Relaxed surfaces of C37W35 (Amm2)

Miller indices refer to the conventional cell with roughly a = 11.3 Å, b = 8.8 Å, c = 15.2 Å. A slab's termination, or an adsorbate's site, needn't be the most stable one. Unless it was free, the lattice is the bulk crystal's, which may come from another functional.

A (001) slab (74 C and 70 W atoms), relaxed in r2SCAN with the first 48 atoms held:
144
Lattice="8.7684 0 0 0 11.3035 0 0 0 28.7174" pbc="T T F"
C 0 1.396 12.94
C 2.838 1.475 12.879
C 5.93 1.475 12.879
C 0 4.241 12.918
C 2.926 4.235 12.923
C 5.842 4.235 12.923
C 0 7.062 12.918
C 2.926 7.068 12.923
C 5.842 7.068 12.923
C 2.838 9.828 12.879
C 5.93 9.828 12.879
C 0 9.907 12.94
W 4.384 2.766 13.722
W 4.384 8.537 13.722
W 1.476 0 13.768
W 7.293 0 13.768
W 1.458 2.825 13.758
W 7.31 2.825 13.758
W 1.464 5.652 13.766
W 4.384 5.652 13.765
W 7.304 5.652 13.766
W 1.458 8.479 13.758
W 7.31 8.479 13.758
C 4.384 0 14.949
C 4.384 1.354 15.418
C 4.384 4.204 15.426
C 4.384 7.1 15.426
C 4.384 9.949 15.418
C 1.454 1.406 15.462
C 7.314 1.406 15.462
C 1.466 4.239 15.457
C 7.302 4.239 15.457
C 1.466 7.065 15.457
C 7.302 7.065 15.457
C 1.454 9.897 15.462
C 7.314 9.897 15.462
W 0 0 16.313
W 0 2.831 16.296
W 2.915 2.813 16.291
W 5.854 2.813 16.291
W 0 5.652 16.295
W 2.928 5.652 16.285
W 5.84 5.652 16.285
W 0 8.472 16.296
W 2.915 8.49 16.291
W 5.854 8.49 16.291
W 2.838 0 16.378
W 5.93 0 16.378
C 0 0 7.294
C 0 1.286 7.789
C 0 10.018 7.789
C 2.936 1.412 8.083
C 5.833 1.412 8.083
C 0 4.207 8.101
C 2.914 4.23 8.092
C 5.854 4.23 8.092
C 0 7.097 8.101
C 2.914 7.074 8.092
C 5.854 7.074 8.092
C 2.936 9.892 8.083
C 5.833 9.892 8.083
W 4.384 0 8.724
W 1.48 2.835 8.666
W 4.384 2.83 8.701
W 7.288 2.835 8.666
W 1.456 5.652 8.703
W 4.384 5.652 8.709
W 7.312 5.652 8.703
W 1.48 8.469 8.666
W 4.384 8.473 8.701
W 7.288 8.469 8.666
W 1.558 0 8.779
W 7.21 0 8.779
C 1.468 1.412 10.411
C 4.384 1.402 10.436
C 7.3 1.412 10.411
C 1.464 4.231 10.405
C 7.305 4.231 10.405
C 4.384 4.255 10.408
C 4.384 7.048 10.408
C 1.464 7.072 10.405
C 7.305 7.072 10.405
C 1.468 9.891 10.411
C 4.384 9.901 10.436
C 7.3 9.891 10.411
W 0 0 11.245
W 0 2.825 11.224
W 2.91 2.826 11.235
W 5.858 2.826 11.235
W 0 5.652 11.233
W 2.919 5.652 11.236
W 5.85 5.652 11.236
W 0 8.478 11.224
W 2.91 8.477 11.235
W 5.858 8.477 11.235
W 2.909 0 11.302
W 5.859 0 11.302
C 0 1.394 18.018
C 2.906 1.413 17.999
C 5.862 1.413 17.999
C 0 4.249 17.967
C 2.923 4.236 17.967
C 5.846 4.236 17.967
C 0 7.054 17.967
C 2.923 7.067 17.967
C 5.846 7.067 17.967
C 0 9.91 18.018
C 2.906 9.89 17.999
C 5.862 9.89 17.999
W 4.384 0 18.827
W 1.462 2.83 18.824
W 4.384 2.832 18.81
W 7.307 2.83 18.824
W 1.466 5.652 18.806
W 4.384 5.652 18.811
W 7.302 5.652 18.806
W 1.462 8.473 18.824
W 4.384 8.472 18.81
W 7.307 8.473 18.824
W 1.46 0 18.893
W 7.308 0 18.893
C 4.384 1.432 20.5
C 1.541 1.466 20.521
C 7.228 1.466 20.521
C 1.459 4.238 20.5
C 7.309 4.238 20.5
C 4.384 4.257 20.518
C 4.384 7.046 20.518
C 1.459 7.066 20.5
C 7.309 7.066 20.5
C 1.541 9.837 20.521
C 7.228 9.837 20.521
C 4.384 9.871 20.5
W 0 2.838 21.247
W 0 5.652 21.231
W 0 8.466 21.247
W 2.982 0 21.27
W 5.787 0 21.27
W 2.918 2.812 21.275
W 5.851 2.812 21.275
W 2.915 5.652 21.271
W 5.853 5.652 21.271
W 2.918 8.491 21.275
W 5.851 8.491 21.275
